Relaxed structures from a DFT study of an O vacancy near the interface of SiO2 on the polar faces of GaN

They can include metastable forms and reference structures, such as a clean host or a free molecule. Learned potentials proposed many of the starting structures, and made any amorphous part.

A periodic cell (Ga158H12N150O145Si66, charge +2), relaxed in HSE06:
531
Lattice="11.0371 11.4701 0 -11.9201 11.4701 0 0.483 -0.349 25.1699" pbc="T T T"
N -9.182 8.865 0.447
N -3.033 7.216 0.525
N 2.291 8.859 0.457
N -3.467 18.692 0.512
N -6.893 11.128 0.612
N 4.589 11.126 0.613
N -2.107 4.194 0.716
N 3.22 5.746 0.716
N 0.11 6.485 0.729
N -6.076 8.027 0.7
N 5.406 8.031 0.688
N -2.542 15.668 0.702
N -5.676 16.365 0.744
N 2.779 17.216 0.722
N -0.326 17.964 0.726
N -0.782 9.57 0.84
N 5.798 16.364 0.767
N -1.216 21.049 0.836
N -1.171 1.201 0.922
N 1.002 3.478 0.86
N -3.767 10.366 0.857
N 7.713 10.369 0.86
N -10.035 11.944 0.854
N 1.428 11.93 0.886
N -1.613 12.672 0.914
N -4.728 13.409 0.899
N 6.748 13.408 0.92
N 0.565 14.949 0.861
N -7.816 14.202 0.967
N 3.663 14.205 0.99
Ga -7.414 9.364 1.222
Ga 4.067 9.363 1.219
Ga -3.472 5.444 1.276
Ga 1.873 7.068 1.265
Ga -1.235 7.742 1.257
Ga -4.29 8.562 1.332
Ga 7.193 8.562 1.324
Ga -10.454 10.103 1.319
Ga 1.011 10.092 1.337
Ga -3.91 16.917 1.256
Ga 1.436 18.547 1.266
Ga -1.669 19.219 1.254
Ga -2.508 2.443 1.448
Ga 2.758 4.006 1.43
Ga -0.364 4.746 1.371
Ga 4.994 6.218 1.361
Ga -5.17 11.598 1.385
Ga 6.307 11.596 1.394
Ga -8.208 12.364 1.354
Ga 3.268 12.364 1.35
Ga -2.95 13.916 1.433
Ga 2.317 15.48 1.442
Ga -0.801 16.222 1.362
Ga 4.549 17.689 1.379
Ga 0.559 1.713 1.504
Ga -2.033 10.902 1.496
Ga 9.449 10.902 1.499
Ga 0.111 13.187 1.512
Ga -6.046 14.669 1.515
Ga 5.433 14.668 1.544
N 1.893 7.055 3.247
N -1.235 7.782 3.247
N -7.392 9.326 3.224
N 4.087 9.327 3.224
N -1.671 19.257 3.249
N -0.338 4.729 3.332
N -3.424 5.501 3.267
N -6.497 6.265 3.32
N 4.984 6.268 3.306
N -4.295 8.543 3.284
N 7.188 8.546 3.284
N -10.461 10.08 3.287
N 1.014 10.075 3.295
N -5.174 11.6 3.346
N -8.248 12.367 3.337
N 3.232 12.369 3.34
N -0.775 16.204 3.322
N -3.862 16.977 3.251
N 1.455 18.526 3.252
N 0.579 1.684 3.429
N 2.761 3.985 3.367
N -2.067 10.854 3.42
N 9.414 10.855 3.428
N 6.308 11.6 3.361
N 0.135 13.158 3.431
N -2.973 13.918 3.387
N 8.508 13.914 3.403
N -6.055 14.67 3.43
N 2.322 15.458 3.377
N 5.425 14.668 3.458
Ga 3.212 5.78 3.927
Ga 0.114 6.532 3.892
Ga -2.979 7.268 3.933
Ga -6.071 8.058 3.92
Ga 5.411 8.059 3.91
Ga -9.133 8.824 3.927
Ga 2.343 8.821 3.922
Ga -0.747 9.546 3.942
Ga 2.771 17.25 3.946
Ga -0.322 18.001 3.896
Ga -3.414 18.739 3.927
Ga -1.18 21.02 3.943
Ga -1.192 1.178 4.028
Ga 0.996 3.479 3.995
Ga -2.111 4.245 3.968
Ga -5.168 5.007 3.983
Ga -3.849 10.323 3.963
Ga 7.635 10.324 3.97
Ga -6.938 11.086 3.952
Ga 4.538 11.09 3.954
Ga -10.013 11.855 3.966
Ga 1.465 11.855 3.96
Ga -1.639 12.648 4.018
Ga -4.733 13.379 3.997
Ga 6.75 13.38 4.018
Ga -7.837 14.157 3.985
Ga 3.637 14.157 4.003
Ga 0.555 14.955 3.994
Ga -2.546 15.718 3.951
Ga -5.606 16.474 3.958
N 0.998 3.462 5.936
N -2.112 4.238 5.926
N 3.228 5.77 5.875
N 0.126 6.53 5.867
N -2.976 7.277 5.898
N -6.055 8.051 5.896
N 5.428 8.055 5.896
N -9.128 8.83 5.894
N 2.348 8.83 5.887
N -0.737 9.558 5.895
N -3.846 10.323 5.921
N 7.643 10.326 5.941
N -6.932 11.089 5.919
N 4.545 11.094 5.926
N -10.027 11.855 5.931
N 1.453 11.854 5.92
N -4.744 13.387 5.936
N -7.837 14.165 5.939
N 0.558 14.936 5.928
N -2.544 15.715 5.905
N -5.613 16.472 5.909
N 5.862 16.474 5.933
N 2.788 17.235 5.895
N -0.311 17.995 5.876
N -3.41 18.748 5.903
N -1.173 21.033 5.905
N -1.635 12.635 5.966
N 9.85 12.635 5.985
N 6.744 13.389 5.963
N 3.639 14.165 5.961
Ga 2.763 3.999 6.52
Ga -0.334 4.744 6.504
Ga 4.984 6.264 6.533
Ga 1.904 7.039 6.484
Ga -1.213 7.794 6.522
Ga 7.193 8.545 6.548
Ga 4.104 9.316 6.545
Ga -2.069 10.821 6.529
Ga 9.425 10.826 6.548
Ga -8.26 12.365 6.534
Ga 3.207 12.366 6.546
Ga 0.15 13.146 6.549
Ga -2.98 13.922 6.52
Ga -6.057 14.686 6.534
Ga 2.31 15.468 6.548
Ga -0.769 16.203 6.519
Ga 1.47 18.508 6.496
Ga -1.638 19.264 6.52
Ga 0.593 1.673 6.572
Ga -3.427 5.512 6.583
Ga -4.293 8.548 6.558
Ga -7.365 9.312 6.564
Ga 1.008 10.081 6.553
Ga -5.163 11.599 6.552
Ga 6.313 11.603 6.55
Ga 8.51 13.917 6.557
Ga 5.421 14.69 6.552
Ga -3.864 16.97 6.562
Ga 4.542 17.744 6.565
Ga 0.576 21.548 6.566
N -0.34 4.735 8.448
N 1.932 7.043 8.418
N 1.498 18.508 8.429
N 2.746 4.018 8.461
N 4.995 6.255 8.502
N -1.219 7.799 8.479
N 7.207 8.545 8.55
N -4.282 8.552 8.527
N -7.348 9.312 8.546
N 4.118 9.316 8.536
N 1.009 10.085 8.534
N -2.047 10.809 8.481
N 9.445 10.814 8.52
N -5.151 11.606 8.511
N 6.324 11.605 8.519
N -8.261 12.37 8.49
N 3.203 12.364 8.511
N 0.165 13.138 8.511
N -2.995 13.92 8.451
N 8.507 13.901 8.507
N -6.066 14.696 8.486
N 5.416 14.69 8.51
N 2.283 15.476 8.495
N -0.772 16.181 8.468
N -3.881 16.961 8.534
N 4.551 17.737 8.533
N -1.636 19.271 8.484
N 0.611 1.671 8.565
N -3.442 5.504 8.551
N 0.575 21.552 8.552
Ga 0.157 6.535 8.983
Ga -1.652 12.638 8.992
Ga -7.857 14.196 9.036
Ga 3.614 14.198 9.042
Ga -0.266 17.981 8.987
Ga 1 3.514 9.099
Ga -2.096 4.228 9.112
Ga 3.222 5.775 9.147
Ga 5.431 8.008 9.111
Ga 2.317 8.793 9.117
Ga -3.805 10.336 9.148
Ga 7.677 10.355 9.116
Ga -6.92 11.127 9.109
Ga 4.551 11.128 9.099
Ga 9.84 12.622 9.083
Ga -4.749 13.412 9.109
Ga 6.732 13.41 9.126
Ga -2.536 15.676 9.109
Ga -3.368 18.714 9.123
Ga 1.901 20.256 9.13
Ga -2.968 7.283 9.183
Ga -6.014 8.02 9.196
Ga -0.742 9.544 9.182
Ga -9.977 11.844 9.183
Ga 1.45 11.857 9.192
Ga 0.541 14.924 9.174
Ga -5.648 16.445 9.216
Ga 5.83 16.457 9.228
Ga 2.782 17.235 9.173
Ga -1.166 21.011 9.227
N 0.226 6.547 10.853
N -1.686 12.651 10.869
N -7.921 14.231 10.921
N 3.562 14.215 10.935
N -0.204 17.98 10.853
N -2.102 4.211 11.05
N 9.865 12.608 11.03
N 0.943 3.525 11.109
N 3.248 5.785 11.075
N 2.364 8.802 11.074
N 7.715 10.348 11.105
N -3.737 10.365 11.096
N -6.935 11.147 11.095
N 4.546 11.137 11.113
N -4.788 13.425 11.06
N 6.714 13.388 11.086
N -2.549 15.669 11.05
N 2.798 17.219 11.102
N -3.378 18.704 11.146
N 1.939 20.265 11.081
N -2.968 7.27 11.162
N -5.992 8.042 11.221
N 5.457 8.032 11.172
N -0.7 9.491 11.223
N 0.47 14.889 11.209
N -5.693 16.425 11.242
N 5.787 16.419 11.247
N -9.96 11.877 11.281
N 1.473 11.858 11.26
N -1.136 20.954 11.27
Ga 0.579 1.703 11.409
Ga 7.248 8.561 11.43
Ga 4.11 9.331 11.426
Ga -7.342 9.338 11.456
Ga -0.372 4.878 11.581
Ga 3.27 12.493 11.629
Ga -2.991 13.876 11.641
Ga -0.804 16.304 11.587
Ga 2.752 4.023 11.75
Ga -1.137 7.611 11.651
Ga -1.947 10.91 11.652
Ga -5.112 11.626 11.678
Ga 6.348 11.611 11.711
Ga -8.138 12.523 11.732
Ga -0.016 13.038 11.694
Ga 8.515 13.903 11.654
Ga -6.189 14.581 11.7
Ga 5.304 14.585 11.677
Ga -1.532 19.057 11.672
Ga -3.448 5.454 11.758
Ga 1.898 7 11.763
Ga 9.494 10.85 11.811
Ga 2.286 15.457 11.785
Ga -3.887 16.878 11.764
Ga 1.468 18.459 11.772
Ga 4.92 6.247 11.949
Ga -4.207 8.621 11.872
Ga 1.067 10.023 11.894
Ga 0.666 21.488 11.912
Ga 4.478 17.736 11.966
O -0.846 6.056 13.048
O -1.291 17.525 13.038
O -0.942 11.82 13.155
O -7.05 13.53 13.188
O 4.516 13.525 13.186
H 2.714 3.934 13.277
H 1.716 6.916 13.281
H 2.336 15.348 13.319
H 1.237 18.389 13.285
O 6.276 11.082 13.444
O -5.259 11.344 13.425
O -2.945 13.49 13.409
O 8.461 13.628 13.424
O -3.29 5.331 13.546
O 1.376 9.692 13.649
O 9.667 11.238 13.578
O -3.709 16.767 13.553
O -4.081 8.966 13.657
O -9.993 9.75 13.655
O 4.835 6.473 13.768
O 4.325 17.864 13.794
Si -1.878 5.614 14.241
Si -2.079 12.413 14.227
Si -2.291 17.045 14.242
Si -4.396 10.385 14.378
Si 9.108 12.519 14.381
O -2.962 11.135 14.705
Si -6.978 13.893 14.798
Si 4.54 13.932 14.751
O 3.211 8.152 14.915
O -5.851 15.077 14.881
O 5.656 15.079 14.907
O -1.354 4.309 15.008
Si -9.119 9.45 14.965
Si 2.232 9.437 14.961
O -7.908 10.539 14.971
Si 6.477 11.429 14.961
O -1.702 15.744 14.973
O 2.611 19.455 14.996
Si 3.959 6.718 15.11
O 3.244 10.74 15.101
Si 3.478 18.101 15.15
O -0.799 1.74 15.31
O 2.848 5.534 15.272
O -1.883 6.87 15.262
O -8.414 14.429 15.303
O 2.455 16.829 15.347
O -2.318 18.304 15.26
O 7.88 12.018 15.359
O -1.323 13.151 15.446
O 3.132 14.246 15.438
O 5.131 12.508 15.512
O 0.992 3.585 15.661
O -5.351 10.268 15.692
O -6.559 12.646 15.716
O 0.585 14.897 15.728
Si -0.559 3.234 15.904
Si 2.507 4.08 15.905
O 5.794 10.292 15.898
Si -1.003 14.659 15.946
O -4.102 5.824 16.036
Si -6.74 11.053 15.976
Si 2.091 15.404 16
O -4.534 17.269 16.026
Si 4.381 11.051 16.165
Si -5.141 15.749 16.176
Si 6.358 15.781 16.204
O 1.398 9.395 16.319
O 1.031 21.077 16.289
Si -2.967 6.943 16.447
O 4.807 6.799 16.529
Si -3.398 18.372 16.453
O -6.691 6.752 16.556
O -3.344 8.502 16.685
O 8.154 8.471 16.672
O -4.02 14.736 16.726
O 7.464 14.742 16.727
O -1.05 9.861 16.915
O -1.484 21.321 16.866
O -6.306 15.91 17.292
O 5.18 15.886 17.308
O -1.115 3.268 17.445
O 2.638 4.185 17.484
Si -2.534 9.632 17.53
Si 8.983 9.585 17.53
O -7.214 10.787 17.494
O -1.569 14.794 17.471
Si 0.004 21.077 17.506
Si 0.408 9.549 17.565
O 2.221 15.495 17.582
O 8.037 10.877 17.733
O -3.433 10.958 17.715
O 3.913 11.059 17.657
Si 5.282 5.933 17.849
O -2.36 6.445 17.858
Si 4.83 17.376 17.878
O -2.784 17.9 17.866
Si -2.633 3.156 18.053
Si -3.094 14.645 18.063
O 0.063 19.656 18.298
O 0.448 8.156 18.395
O -10.633 10.819 18.516
O 0.888 10.778 18.529
O -4.862 6.372 18.698
O 6.624 6.413 18.668
O 8.12 13.236 18.812
O -3.338 13.269 18.849
Si 2.761 4.878 18.917
O 4.078 5.832 18.914
O 3.625 17.25 18.937
O -2.192 9.162 19.043
O 9.363 9.16 19.045
Si -7.055 11.285 19.027
Si 7.546 11.743 19.019
Si -3.94 11.782 19.032
Si 2.289 16.327 18.955
O -3.071 4.326 19.091
Si -3.318 5.934 19.066
O 5.947 11.708 19.118
O -3.552 15.811 19.1
O 1.004 17.286 19.138
Si -3.77 17.417 19.067
O 1.473 5.804 19.23
Si 4.381 11.381 19.202
O -5.527 11.77 19.188
O -7.966 12.606 19.259
O 3.611 12.752 19.523
Si 0.536 18.773 19.575
Si 0.979 7.281 19.653
O 2.908 3.639 19.916
O -7.47 10.04 20.002
O 3.997 10.075 20.082
Si -10.756 11.333 20.055
Si 0.712 11.323 20.059
O 2.374 15.176 20.067
O 1.821 19.499 20.226
O 1.629 1.395 20.289
O 2.26 8.048 20.27
O 1.161 12.864 20.288
Si -8.808 13.556 20.274
Si -2.09 10.08 20.38
Si 9.419 10.089 20.383
O 8.119 11.047 20.366
O -3.364 11.066 20.373
Si 2.597 13.631 20.438
O -2.858 6.588 20.456
O -0.825 11.08 20.455
O 10.664 11.106 20.485
O -3.314 18.082 20.453
O -0.692 18.594 20.639
O -0.237 7.09 20.719
Si -8.628 9.363 20.928
Si 2.826 9.379 20.987
O -9.83 10.439 21.022
O 1.632 10.462 21.062
Si -1.713 7.339 21.323
Si -2.148 18.824 21.299
O -1.998 8.927 21.49
O -2.433 20.409 21.496
O -7.968 13.655 21.646
O 3.342 13.723 21.863
O -6.576 11.519 22.345
O 4.913 11.586 22.324
O -8.251 8.928 22.451
O 3.214 8.959 22.506
O -1.844 6.743 22.843
Si -7.101 12.956 22.799
O -2.273 18.228 22.824
Si 4.339 12.974 22.873
O -5.757 8.969 23.42
O 5.71 8.979 23.405
O 4.933 4.512 23.49
O 1.123 7.633 23.534
O 4.501 16.01 23.487
O -0.861 16.077 23.546
O 0.686 19.121 23.525
O -1.708 2.234 23.637
O -0.425 4.589 23.556
O 2.334 5.044 23.565
O -5.898 13.728 23.568
O -2.125 13.712 23.618
O 5.543 13.742 23.639
O -3.556 15.892 23.642
O 1.893 16.517 23.57
O 1.112 1.184 23.749
O -3.122 4.417 23.655
O -4.518 6.573 23.674
O 6.966 6.581 23.654
O 4.265 6.933 23.814
O -3.167 8.642 23.845
O 8.302 8.647 23.842
Si 2.271 8.696 23.819
Ga -5.88 10.709 23.782
O -1.575 10.659 23.845
Ga 5.59 10.722 23.763
O 9.897 10.659 23.849
O -4.136 11.229 23.825
O 7.335 11.231 23.823
O 0.69 12.655 23.759
O 3.811 18.415 23.827
Si 1.856 20.172 23.78
Ga 0.765 5.883 23.936
O -9.819 10.204 23.878
O 1.595 10.182 23.915
O -8.234 12.522 23.945
Ga 0.33 17.372 23.932
Si -3.4 18.533 23.941
Si -2.966 7.058 23.959
O 3.277 12.414 24.028
Si -2.126 15.249 24.047
Ga -5.318 15.485 23.956
Ga 6.155 15.503 23.987
Ga -0.631 0.898 24.114
Si -1.695 3.772 24.061
Si 3.78 5.398 24.087
Si -5.754 7.572 24.1
Si 5.73 7.578 24.085
Ga -1.064 12.369 24.108
Si 3.337 16.875 24.094
Si -3.039 10.174 24.26
Si 8.433 10.178 24.261
Si 1.852 11.722 24.302
Si -9.609 11.753 24.264
H 1.491 3.071 25.008
H -0.348 9.348 24.996
H -4.272 13.021 25.045
H 1.058 14.54 25.01
H -0.79 20.823 24.992
H 7.202 13.03 25.066
H -7.255 13.864 25.122
H 4.258 13.884 25.149
